Relaxed point defects in K2Cd2O3 (P21/c)

Each is one defect in a periodic cell, named by the atoms that it adds and removes. Nearby atoms may have rearranged, and its site needn't be the most stable one. Unless it was free, the lattice is the bulk crystal's, which may come from another functional.

N in place of one O atom (Cd16K16NO23, charge +1, atomic moments summing to 1.6 μB), relaxed in r2SCAN:
56
Lattice="-3.3948 6.6296 -5.9049 -3.3948 -6.6296 -5.9049 -12.8413 0 0.2954" pbc="T T T"
O -16.43 -0.012 -11.576
N -6.827 0.766 -10.489
O -13.099 0.659 -10.262
K -10.215 1.031 -9.264
Cd -7.05 2.494 -9.196
K -16.465 1.036 -9.103
Cd -13.425 2.471 -9.125
O -11.505 -3.318 -8.704
O -11.504 3.323 -8.69
O -17.918 3.268 -8.575
Cd -9.574 -2.474 -8.283
K -6.377 -1.045 -8.28
Cd -15.986 -2.473 -8.175
K -12.814 -1.026 -8.157
O -8.157 -3.941 -7.364
O -14.63 -4.003 -7.261
O -14.651 2.615 -7.26
O -8.178 2.701 -7.325
O -9.915 -0.648 -7.177
O -16.352 -0.676 -7.026
K -5.36 -4.264 -6.41
K -5.274 2.279 -6.369
Cd -8.554 -5.753 -6.254
Cd -8.536 0.849 -6.251
K -11.72 -4.347 -6.241
K -11.701 2.265 -6.234
Cd -14.95 -5.794 -6.111
Cd -14.957 0.819 -6.091
O -6.598 -0.01 -5.846
O -13.028 -0.021 -5.675
Cd -4.707 5.748 -5.454
Cd -4.664 -0.838 -5.414
K -7.96 -2.254 -5.255
Cd -11.083 -0.843 -5.275
K -7.94 4.374 -5.254
Cd -11.079 5.781 -5.282
K -14.351 -2.306 -5.153
K -14.303 4.285 -5.177
O -3.288 0.66 -4.491
O -9.687 0.643 -4.351
O -4.975 -2.643 -4.256
O -5.005 3.982 -4.284
O -11.416 3.969 -4.154
O -11.42 -2.666 -4.147
K -6.824 1.018 -3.373
Cd -3.631 2.468 -3.372
K -13.226 1.027 -3.212
Cd -10.043 2.461 -3.236
O -14.54 3.332 -2.687
Cd -6.182 -2.457 -2.379
K -3.015 -1.031 -2.42
Cd -12.582 -2.475 -2.271
K -9.434 -1.023 -2.252
O -6.513 -0.637 -1.261
O -12.96 -0.699 -1.131
O -3.204 0.019 0.051

N in place of one O atom (Cd16K16NO23, atomic moments summing to 0.7 μB), relaxed in r2SCAN:
56
Lattice="-3.3948 6.6296 -5.9049 -3.3948 -6.6296 -5.9049 -12.8413 0 0.2954" pbc="T T T"
O -16.429 0.001 -11.57
N -6.838 0.721 -10.459
O -13.086 0.647 -10.253
K -10.179 1.04 -9.287
Cd -7.038 2.496 -9.225
K -16.506 1.067 -9.105
Cd -13.423 2.467 -9.127
O -11.513 -3.315 -8.692
O -11.5 3.322 -8.691
O -17.912 3.301 -8.567
Cd -9.571 -2.474 -8.29
K -6.384 -1.046 -8.286
Cd -15.985 -2.476 -8.173
K -12.815 -1.03 -8.152
O -14.614 -3.988 -7.253
O -8.155 -3.936 -7.35
O -8.186 2.713 -7.319
O -9.923 -0.642 -7.187
O -14.62 2.627 -7.246
O -16.345 -0.663 -7.035
K -5.338 -4.306 -6.399
K -5.288 2.271 -6.408
Cd -8.544 -5.772 -6.26
Cd -8.539 0.857 -6.265
K -11.721 -4.357 -6.249
K -11.702 2.264 -6.243
Cd -14.973 -5.765 -6.06
Cd -14.955 0.83 -6.089
O -6.606 -0.015 -5.857
O -13.023 -0.021 -5.671
Cd -4.662 -0.838 -5.419
Cd -4.692 5.721 -5.426
Cd -11.076 -0.85 -5.276
Cd -11.084 5.788 -5.279
K -7.945 -2.256 -5.248
K -14.318 4.317 -5.171
K -7.922 4.369 -5.247
K -14.351 -2.307 -5.138
O -3.277 0.65 -4.49
O -9.682 0.64 -4.353
O -5.003 -2.634 -4.266
O -5.077 3.9 -4.317
O -11.409 -2.677 -4.162
O -11.421 3.962 -4.167
K -6.81 1.045 -3.395
Cd -3.64 2.468 -3.375
K -13.224 1.023 -3.2
Cd -10.046 2.46 -3.233
O -14.541 3.328 -2.685
Cd -6.177 -2.443 -2.373
K -2.988 -1.041 -2.406
Cd -12.582 -2.466 -2.266
K -9.447 -1.019 -2.238
O -6.555 -0.61 -1.282
O -12.932 -0.679 -1.127
O -3.209 -0.003 0.047
